Relaxed structures from a DFT study of the etch step (*O)3Si(OH) + H2O(g) → (*O)2Si(OH)2 + *OH (H2O breaking the Si-O back bond) on α-cristobalite SiO2(101) with 4.9 single silanols per nm²

They can include metastable forms and reference structures, such as a clean host or a free molecule. Learned potentials proposed many of the starting structures, and made any amorphous part.

A slab (H18O65Si32), relaxed in r2SCAN+rVV10 with the first 40 atoms held:
115
Lattice="12.8567 0 0 -2.0524 12.6918 0 0 0 22.5" pbc="T T F"
H 7.08 2.814 6
H 3.353 5.987 6
H -0.375 9.16 6
H 8.755 12.333 6
H 1.73 0.184 6.474
H 10.859 3.357 6.474
H 7.132 6.53 6.474
H 3.405 9.703 6.474
O 5.86 1.102 7.332
O 2.133 4.275 7.332
O 11.262 7.448 7.332
O 7.535 10.621 7.332
Si 6.589 2.542 7.355
Si 2.862 5.715 7.355
Si -0.866 8.888 7.355
Si 8.264 12.061 7.355
Si 2.254 0.295 7.843
O 9.267 0.518 7.774
Si 11.383 3.467 7.843
O 5.539 3.691 7.774
Si 7.656 6.64 7.843
O 1.812 6.864 7.774
Si 3.929 9.813 7.843
O 10.941 10.037 7.774
O 0 2.816 7.898
O 9.129 5.989 7.898
O 5.402 9.162 7.898
O 1.675 12.335 7.898
Si 5.232 0.017 8.345
O 2.383 1.84 8.29
Si 1.505 3.19 8.345
O 11.512 5.013 8.29
Si 10.634 6.363 8.345
O 7.785 8.186 8.29
Si 6.907 9.536 8.345
O 4.058 11.358 8.29
O 7.806 2.577 8.414
O 4.078 5.75 8.414
O 0.351 8.923 8.414
O 9.481 12.096 8.414
Si 9.109 1.723 8.843
O 10.408 2.68 8.862
Si 5.377 4.891 8.855
O 6.679 5.849 8.863
Si 1.648 8.065 8.852
O 2.954 9.016 8.865
Si 10.777 11.237 8.851
O -0.774 12.189 8.864
O 5.272 0.623 9.841
O 1.541 3.837 9.82
O 10.669 7.017 9.816
O 6.897 10.156 9.839
O 8.947 1.145 10.341
O 1.431 7.488 10.345
O 10.539 10.668 10.342
O 5.197 4.31 10.353
O 0.142 2.132 11.228
O 9.175 5.373 11.203
Si 4.609 0.369 11.289
Si 0.893 3.566 11.267
Si 9.991 6.77 11.252
O 5.481 8.529 11.343
Si 6.275 9.94 11.31
O 1.76 11.656 11.269
O 3.601 1.59 11.609
O -0.151 4.748 11.613
O 8.987 7.983 11.598
O 5.282 11.163 11.676
Si 9.46 1.405 11.852
Si 5.678 4.509 11.889
Si 1.918 7.671 11.878
Si 11.077 10.841 11.861
O -0.318 10.188 11.993
O 10.913 0.767 12.122
O 7.159 3.909 12.125
O 3.389 7.038 12.069
O 9.58 2.974 12.2
Si 8.7 4.321 12.345
O 5.781 6.076 12.269
O 2.048 9.223 12.297
O -1.633 12.401 12.259
O 5.761 0.387 12.433
Si 12.47 1.101 12.368
O 2.059 3.592 12.388
O 11.148 6.748 12.381
Si 4.915 7.432 12.397
O 7.462 9.971 12.408
Si 1.198 10.602 12.378
Si -0.393 5.882 12.747
O 8.39 0.674 12.815
Si 3.369 2.713 12.753
O 4.644 3.707 12.841
O 0.881 6.873 12.833
Si 8.77 9.088 12.762
O 10.047 10.076 12.848
Si 5.098 12.335 12.776
O -0.162 1.787 13.83
O 8.93 4.996 13.811
O 1.33 11.278 13.835
O 4.987 8.027 13.913
H 9.837 4.959 14.147
H 0.741 1.742 14.175
O 3.013 1.986 14.166
O -0.758 5.169 14.165
O 8.431 8.361 14.175
H 3.369 1.102 14.313
H -0.377 4.301 14.336
H 8.756 7.464 14.307
H 5.866 8.166 14.284
O 4.998 11.72 14.289
H 1.896 10.767 14.478
H 5.759 11.898 14.846
H 3.359 9.132 14.959
H 3.821 10.573 15.058
O 3.092 9.986 15.323

A slab (H18O65Si32), relaxed in r2SCAN+rVV10 with the first 40 atoms held:
115
Lattice="12.8567 0 0 -2.0524 12.6918 0 0 0 22.5" pbc="T T F"
H 7.08 2.814 6
H 3.353 5.987 6
H -0.375 9.16 6
H 8.755 12.333 6
H 1.73 0.184 6.474
H 10.859 3.357 6.474
H 7.132 6.53 6.474
H 3.405 9.703 6.474
O 5.86 1.102 7.332
O 2.133 4.275 7.332
O 11.262 7.448 7.332
O 7.535 10.621 7.332
Si 6.589 2.542 7.355
Si 2.862 5.715 7.355
Si -0.866 8.888 7.355
Si 8.264 12.061 7.355
Si 2.254 0.295 7.843
O 9.267 0.518 7.774
Si 11.383 3.467 7.843
O 5.539 3.691 7.774
Si 7.656 6.64 7.843
O 1.812 6.864 7.774
Si 3.929 9.813 7.843
O 10.941 10.037 7.774
O 0 2.816 7.898
O 9.129 5.989 7.898
O 5.402 9.162 7.898
O 1.675 12.335 7.898
Si 5.232 0.017 8.345
O 2.383 1.84 8.29
Si 1.505 3.19 8.345
O 11.512 5.013 8.29
Si 10.634 6.363 8.345
O 7.785 8.186 8.29
Si 6.907 9.536 8.345
O 4.058 11.358 8.29
O 7.806 2.577 8.414
O 4.078 5.75 8.414
O 0.351 8.923 8.414
O 9.481 12.096 8.414
Si 9.109 1.722 8.848
O 10.408 2.679 8.861
Si 5.378 4.891 8.852
O 6.678 5.849 8.864
Si 1.649 8.065 8.85
O 2.953 9.018 8.866
Si 10.777 11.237 8.852
O -0.774 12.189 8.865
O 5.264 0.625 9.839
O 1.54 3.834 9.822
O 10.674 7.014 9.818
O 6.89 10.171 9.832
O 8.941 1.151 10.345
O 5.192 4.312 10.349
O 1.443 7.483 10.345
O 10.548 10.67 10.347
O 0.137 2.125 11.228
O 9.187 5.356 11.198
Si 4.614 0.386 11.295
Si 0.885 3.56 11.265
Si 9.992 6.759 11.25
O 5.466 8.539 11.312
Si 6.26 9.959 11.301
O 1.746 11.678 11.286
O 3.603 1.61 11.608
O -0.159 4.745 11.606
O 8.982 7.968 11.588
O 5.263 11.165 11.686
Si 9.433 1.39 11.87
Si 5.679 4.515 11.881
Si 1.917 7.668 11.879
Si 11.064 10.841 11.872
O -0.323 10.199 12.024
O 10.898 0.764 12.12
O 7.155 3.914 12.119
O 3.391 7.047 12.104
O 9.568 2.962 12.222
O 5.789 6.087 12.248
Si 8.698 4.314 12.345
O 2.049 9.226 12.284
O -1.653 12.399 12.282
O 5.759 0.407 12.433
Si 12.45 1.103 12.372
O 2.047 3.598 12.39
O 11.146 6.743 12.385
Si 4.927 7.441 12.369
O 7.452 9.957 12.39
Si 1.2 10.604 12.372
Si 3.368 2.732 12.75
Si -0.395 5.874 12.744
Si 8.754 9.075 12.75
O 8.368 0.661 12.822
O 4.635 3.735 12.839
O 0.876 6.873 12.83
O 10.037 10.055 12.846
Si 5.078 12.316 12.829
O -0.177 1.807 13.827
O 8.916 5.015 13.803
O 5.056 8.049 13.89
O 1.37 11.25 13.851
H 0.726 1.755 14.171
O 3.018 2.015 14.171
H 9.816 4.963 14.155
O -0.74 5.154 14.164
H 5.957 8.241 14.19
O 8.396 8.329 14.152
H 3.438 1.167 14.35
H -0.407 4.258 14.293
H 8.7 7.42 14.258
O 5.026 11.734 14.323
H 1.911 10.714 14.458
H 4.352 11.1 14.617
H 3.814 9.049 14.735
O 3.3 9.748 15.191
H 3.366 9.552 16.129

A slab (H18O65Si32), relaxed in r2SCAN+rVV10 with the first 40 atoms held:
115
Lattice="12.8567 0 0 -2.0524 12.6918 0 0 0 22.5" pbc="T T F"
H 7.08 2.814 6
H 3.353 5.987 6
H -0.375 9.16 6
H 8.755 12.333 6
H 1.73 0.184 6.474
H 10.859 3.357 6.474
H 7.132 6.53 6.474
H 3.405 9.703 6.474
O 5.86 1.102 7.332
O 2.133 4.275 7.332
O 11.262 7.448 7.332
O 7.535 10.621 7.332
Si 6.589 2.542 7.355
Si 2.862 5.715 7.355
Si -0.866 8.888 7.355
Si 8.264 12.061 7.355
Si 2.254 0.295 7.843
O 9.267 0.518 7.774
Si 11.383 3.467 7.843
O 5.539 3.691 7.774
Si 7.656 6.64 7.843
O 1.812 6.864 7.774
Si 3.929 9.813 7.843
O 10.941 10.037 7.774
O 0 2.816 7.898
O 9.129 5.989 7.898
O 5.402 9.162 7.898
O 1.675 12.335 7.898
Si 5.232 0.017 8.345
O 2.383 1.84 8.29
Si 1.505 3.19 8.345
O 11.512 5.013 8.29
Si 10.634 6.363 8.345
O 7.785 8.186 8.29
Si 6.907 9.536 8.345
O 4.058 11.358 8.29
O 7.806 2.577 8.414
O 4.078 5.75 8.414
O 0.351 8.923 8.414
O 9.481 12.096 8.414
Si 10.773 11.236 8.848
Si 9.109 1.72 8.85
O 10.408 2.677 8.864
Si 5.379 4.894 8.854
O 6.681 5.849 8.862
Si 1.65 8.065 8.856
O 2.952 9.021 8.863
O -0.773 12.185 8.867
O 5.232 0.611 9.848
O 1.541 3.829 9.825
O 10.67 7.013 9.818
O 6.933 10.188 9.819
O 10.5 10.655 10.327
O 8.939 1.149 10.353
O 5.206 4.332 10.359
O 1.466 7.493 10.356
O 0.152 2.121 11.242
O 9.228 5.328 11.212
O 5.477 8.522 11.221
Si 4.612 0.414 11.324
Si 0.892 3.561 11.273
Si 10.005 6.748 11.257
Si 6.279 9.928 11.263
O 1.771 11.701 11.417
O -0.156 4.744 11.612
O 8.974 7.939 11.602
O 5.267 11.135 11.627
O 3.63 1.649 11.657
Si 11.055 10.811 11.838
Si 9.453 1.366 11.875
Si 5.696 4.555 11.889
Si 1.938 7.692 11.896
O -0.341 10.14 11.911
O 10.92 0.75 12.114
O 7.165 3.936 12.133
O 3.42 7.094 12.125
O -1.637 12.367 12.239
O 9.552 2.929 12.258
O 5.815 6.123 12.262
O 2.035 9.248 12.307
O 5.817 0.454 12.413
Si 12.479 1.073 12.368
O 2.047 3.608 12.403
Si 8.715 4.304 12.364
O 11.166 6.756 12.383
Si 4.96 7.489 12.365
O 7.44 9.935 12.386
Si 1.129 10.587 12.416
Si -0.377 5.885 12.744
Si 8.752 9.061 12.749
Si 5.092 12.286 12.745
O 8.41 0.584 12.834
Si 3.384 2.784 12.793
O 0.903 6.867 12.83
O 10.032 10.043 12.833
O 4.649 3.791 12.853
O -0.145 1.734 13.838
O 8.948 5.002 13.821
O 5.173 8.203 13.819
O 0.987 11.109 13.925
H 0.757 1.677 14.185
O 3.059 2.121 14.233
H 9.856 4.964 14.153
O -0.743 5.179 14.168
H 6.077 8.17 14.163
O 8.39 8.339 14.164
O 4.852 11.601 14.216
H 8.739 7.452 14.308
H 4.895 10.637 14.257
H -0.331 4.331 14.36
H 1.609 11.699 14.387
H 3.706 1.512 14.629
H 3.503 12.425 15.055
O 4.688 0.099 15.328
H 2.565 12.642 16.274

A slab (H18O65Si32), relaxed in r2SCAN+rVV10 with the first 40 atoms held:
115
Lattice="12.8567 0 0 -2.0524 12.6918 0 0 0 22.5" pbc="T T F"
H 7.08 2.814 6
H 3.353 5.987 6
H -0.375 9.16 6
H 8.755 12.333 6
H 1.73 0.184 6.474
H 10.859 3.357 6.474
H 7.132 6.53 6.474
H 3.405 9.703 6.474
O 5.86 1.102 7.332
O 2.133 4.275 7.332
O 11.262 7.448 7.332
O 7.535 10.621 7.332
Si 6.589 2.542 7.355
Si 2.862 5.715 7.355
Si -0.866 8.888 7.355
Si 8.264 12.061 7.355
Si 2.254 0.294 7.843
O 9.266 0.518 7.774
Si 11.383 3.467 7.843
O 5.539 3.691 7.774
Si 7.656 6.64 7.843
O 1.812 6.864 7.774
Si 3.929 9.813 7.843
O 10.942 10.037 7.774
O 0 2.816 7.898
O 9.129 5.989 7.898
O 5.402 9.162 7.898
O 1.675 12.335 7.898
Si 5.232 0.017 8.345
O 2.383 1.84 8.29
Si 1.505 3.19 8.345
O 11.512 5.013 8.29
Si 10.634 6.363 8.345
O 7.785 8.186 8.29
Si 6.907 9.536 8.345
O 4.058 11.358 8.29
O 7.806 2.577 8.414
O 4.078 5.75 8.414
O 0.351 8.923 8.414
O 9.48 12.096 8.414
Si 5.381 4.895 8.848
Si 9.102 1.714 8.856
O 10.405 2.669 8.865
O 6.679 5.852 8.861
Si 1.65 8.065 8.853
O 2.952 9.021 8.861
Si 10.782 11.238 8.854
O -0.774 12.196 8.861
O 5.245 0.661 9.824
O 1.512 3.841 9.821
O 10.635 7.022 9.818
O 6.956 10.18 9.818
O 5.226 4.308 10.345
O 1.46 7.484 10.346
O 8.885 1.111 10.352
O 10.614 10.673 10.357
H 5.312 11.987 10.99
Si 6.225 9.981 11.24
Si 4.547 0.559 11.277
O -0.051 2.291 11.255
Si 0.798 3.668 11.252
O 9.039 5.543 11.287
Si 9.933 6.893 11.261
O 5.444 8.568 11.275
O 1.758 11.821 11.383
O 3.483 1.765 11.499
O -0.175 4.924 11.539
O 5.136 11.164 11.462
O 8.991 8.166 11.558
Si 9.356 1.483 11.87
Si 5.655 4.576 11.881
Si 1.916 7.752 11.879
Si 11.065 10.968 11.888
O 9.539 3.08 12.012
O 10.792 0.829 12.189
O 7.11 3.955 12.238
O 5.769 6.145 12.211
O 3.378 7.129 12.156
O 2.033 9.328 12.182
O -0.327 10.376 12.194
O -1.707 12.552 12.177
O 5.708 0.79 12.356
Si 12.349 1.21 12.38
O 1.936 3.668 12.407
Si 8.667 4.391 12.362
O 11.091 6.862 12.392
Si 4.926 7.511 12.394
O 7.357 10.059 12.394
Si 1.234 10.708 12.445
Si 3.29 2.837 12.709
Si -0.428 6.01 12.717
Si 8.714 9.248 12.737
O 4.57 3.827 12.815
O 0.837 7.009 12.834
O 9.977 10.249 12.849
O 8.266 0.9 12.9
Si 6.794 0.684 13.545
O -0.248 1.845 13.856
O 8.958 4.897 13.875
O 5.13 8.14 13.873
H 4.93 11.193 13.863
O 1.456 11.236 13.957
O 3.023 2.117 14.139
H 9.887 4.93 14.148
O -0.791 5.253 14.115
O 8.366 8.514 14.146
H 0.634 1.717 14.226
H 6.034 8.211 14.203
H -0.316 4.445 14.335
H 2.364 11.332 14.272
O 4.581 11.96 14.325
H 6.522 2.714 14.417
H 8.966 7.849 14.493
H 3.778 1.766 14.621
O 6.433 1.792 14.674
